Computed properties of La2In2O4I3Br (I4mm)

La2In2O4I3Br was derived from LaBiO2I2 (P4mm; itself a constructed crystal) by replacing 25% of the I by Br in an ordered pattern, then replacing Bi by In.

Method
VASP relaxed the cell in HSE06+D3, with PBE PAW potentials (O, Br, In_d, I_GW, La), a 520 eV cutoff, Gaussian smearing of 0.02 eV, 25% exact exchange screened at 0.2 1/Å, and energies, forces and stresses corrected to twice the k-points along each axis by r2SCAN's change. That geometry also served for G0W0@HSE06 (VASP).

Computing times, on virtual CPUs of a shared Intel Xeon server
Method | k-points | One run
HSE06+D3 (VASP) | 3×3×3 | 10 min on 16 CPUs
r2SCAN+D3(BJ) (VASP) | 4×4×4 | 6.2 min on 2 CPUs
OFR2 (VASP) | 4×4×4 | 11 min on 1 CPU
DSH (VASP) | 3×3×3 | 6.9 min on 16 CPUs
G0W0@HSE06 (VASP) | 2×2×2 | 20 min on 16 CPUs
evGW0@PBEsol (VASP) | 2×2×2 | 12 min on 16 CPUs
One run is the wall time to compute the 12-atom cell from scratch, at fixed geometry with those k-points, plus any analysis of its bands, orbitals and charges, which differs between methods. One run of DSH (VASP) leaves out the run for its permittivity. Semilocal runs correct the energies, forces and stresses of HSE06+D3 (VASP) for a coarse k-mesh, and a single run's time leaves them out.

A machine-learned potential finds that this structure, once disturbed, distorts and gains at least 95 meV per atom. The G0W0@HSE06 gap is rough, as its basis and k-mesh aren't fully converged. Spin-orbit coupling is left out of the properties listed below, though the crystal holds I. HSE06+D3 (VASP): In tests on layered crystals, this functional mostly had a layer's own lattice within 1%, but put the layers 2 to 3% too far apart. The HSE06+D3 k-mesh is coarse, which can put its gap about 0.05 eV off.

Properties
Method | Band gap (eV) | Volume per atom (Å³)
HSE06+D3 | 1.47 | 24.24
G0W0@HSE06 | 1.95 | n/a

In HSE06+D3 the conduction edge is mainly In s and In p. The self-consistent evGW0@PBEsol in the program VASP gives a band gap of 1.68 eV. Local-orbital optB88-vdW in the program SIESTA disagrees on the band gap, giving 0.35 eV. Rev-vdW-DF2 in the program VASP disagrees on the band gap, giving 0.46 eV.

Stability
At 0 K, the machine-learned potential MACE-MPA-0+D3(BJ) finds it unstable, with imaginary vibration at the zone centre (down to 49i cm⁻¹).

Structure
The crystal is tetragonal (I4mm). Its primitive cell in POSCAR format:
La2In2O4I3Br
1.0
-3.9687 3.9687 0
-3.9687 -3.9687 0
3.9687 0 9.2321
O Br I La In
4 1 3 2 2
Direct
0.8168 0.8168 0.1349
0.3182 0.3182 0.1349
0.3182 0.8168 0.1349
0.8168 0.3182 0.1349
0.2121 0.2121 0.4241
0.722 0.722 0.444
0.3952 0.8952 0.7903
0.8952 0.3952 0.7903
0.9994 0.9994 0.9989
0.4981 0.4981 0.9962
0.1192 0.6192 0.2384
0.6192 0.1192 0.2384